Relaxed structures: Zn0.5625Cd0.4375Se/Zn0.4375Cd0.1875Mg0.375Se0.5625Te0.4375 on Zn0.625Cd0.375Se(001)

Each layer is strained to the substrate's lattice, and an alloy is one quasirandom cell.

Bulk Zn0.4375Cd0.1875Mg0.375Se0.5625Te0.4375, strained in its (001) plane (3 Cd, 6 Mg, 9 Se, 7 Te and 7 Zn atoms), relaxed in r2SCAN+rVV10:
32
Lattice="8.235 0 0 0 8.235 0 0 0 12.6244" pbc="T T T"
Mg 4.117 0.054 0.534
Mg 4.235 4.061 0.707
Zn 8.221 0.077 0.835
Mg 8.12 4.053 1.015
Te 2.065 0.086 2.395
Te 6.149 0.11 2.385
Se 6.086 3.946 2.487
Te 2.143 4.063 2.52
Cd 6.108 6.091 3.969
Zn 6.163 2.088 4.098
Mg 2.176 6.234 4.146
Zn 2.038 2.031 4.16
Se 4.134 2.021 5.5
Se 8.192 2.078 5.556
Se 4.144 6.223 5.72
Te 8.213 6.15 5.752
Zn 4.21 0.074 6.99
Zn 8.105 0.147 7.094
Mg 4.119 4.061 7.074
Zn 8.205 3.965 7.173
Te 2.08 0.076 8.499
Se 6.127 0.132 8.539
Se 2.021 4.036 8.528
Se 6.196 3.977 8.594
Zn 6.143 2.038 10.094
Cd 6.158 6.189 10.053
Mg 2.174 2.175 10.221
Cd 2.092 6.098 10.168
Se 4.24 2.109 11.662
Te 8.165 2.055 11.76
Se 4.161 6.126 11.815
Te 8.199 6.196 11.948

A superlattice of the two layers (15 Cd, 10 Mg, 37 Se, 11 Te and 23 Zn atoms), relaxed in r2SCAN:
96
Lattice="8.235 0 0 0 8.235 0 0 0 36.556" pbc="T T T"
Zn 4.105 0.088 0.633
Zn 0.009 0.152 0.672
Cd 4.078 4.051 0.694
Zn 0.026 3.967 0.77
Se 6.161 0.079 1.971
Se 2.069 0.155 2.047
Se 6.261 4.086 2.159
Se 1.964 3.979 2.268
Cd 2.037 6.26 3.604
Cd 6.193 6.268 3.617
Zn 2.042 1.98 3.674
Cd 6.155 2.008 3.748
Se 0.119 1.933 5.177
Se 3.966 1.95 5.182
Se 4.111 6.295 5.237
Se 0.001 6.292 5.268
Zn 0.033 0.026 6.697
Zn 4.07 0.024 6.695
Cd 0.048 4.086 6.684
Cd 4.061 4.107 6.686
Se 6.177 0.112 7.996
Se 2.04 8.23 8.127
Se 6.172 4.005 8.233
Se 2.054 4.125 8.372
Zn 2.036 1.988 9.587
Zn 6.196 1.982 9.578
Cd 6.191 6.25 9.595
Zn 2.032 6.251 9.603
Se 4.114 1.917 10.904
Se 8.234 2.021 10.984
Se 3.994 6.298 11.038
Se 0.112 6.198 11.11
Zn 0.032 0.031 12.436
Zn 0.03 4.077 12.371
Cd 4.064 4.064 12.415
Zn 4.06 0.036 12.457
Se 6.171 8.225 13.719
Se 6.293 4.124 13.796
Se 2.038 0.1 13.878
Se 1.915 3.992 13.931
Zn 1.99 2.033 15.386
Cd 6.226 2.026 15.363
Cd 2.016 6.171 15.399
Cd 6.228 6.205 15.391
Se 4.004 2.088 16.781
Se 0.096 1.997 16.945
Se 4.129 6.115 16.973
Se 8.23 6.22 17.096
Mg 4.053 0.047 18.27
Zn 0.029 0.037 18.43
Mg 4.168 4.025 18.437
Mg 8.177 4.062 18.475
Te 6.181 0.118 19.967
Se 6.16 3.93 20.019
Te 2.029 0.053 20.091
Te 2.07 4.075 20.177
Cd 6.132 6.072 21.512
Zn 6.202 2.098 21.671
Zn 2.031 2.037 21.788
Mg 2.175 6.214 21.822
Se 4.159 2.031 23.074
Se 8.19 2.081 23.173
Se 4.189 6.217 23.304
Te 8.187 6.151 23.363
Zn 4.217 0.079 24.561
Zn 8.1 0.147 24.697
Mg 4.147 4.059 24.652
Zn 8.204 3.968 24.777
Te 2.09 0.086 26.076
Se 6.117 0.137 26.128
Se 2.042 4.051 26.093
Se 6.194 3.976 26.186
Cd 6.147 6.193 27.627
Zn 6.135 2.039 27.678
Cd 2.097 6.106 27.742
Mg 2.189 2.198 27.782
Se 4.238 2.102 29.241
Te 8.173 2.067 29.31
Se 4.161 6.109 29.392
Te 8.194 6.186 29.507
Mg 4.12 0.035 30.715
Mg 4.278 4.05 30.904
Zn 8.211 0.08 30.987
Mg 8.1 4.046 31.198
Te 2.057 0.097 32.531
Te 6.155 0.112 32.557
Te 2.15 4.058 32.646
Se 6.098 3.981 32.711
Cd 6.136 6.134 34.208
Mg 2.195 6.234 34.237
Zn 2.042 2.041 34.288
Zn 6.188 2.084 34.275
Se 4.118 1.975 35.63
Se 8.231 2.088 35.711
Te 0.071 6.149 35.909
Se 4.095 6.281 35.862
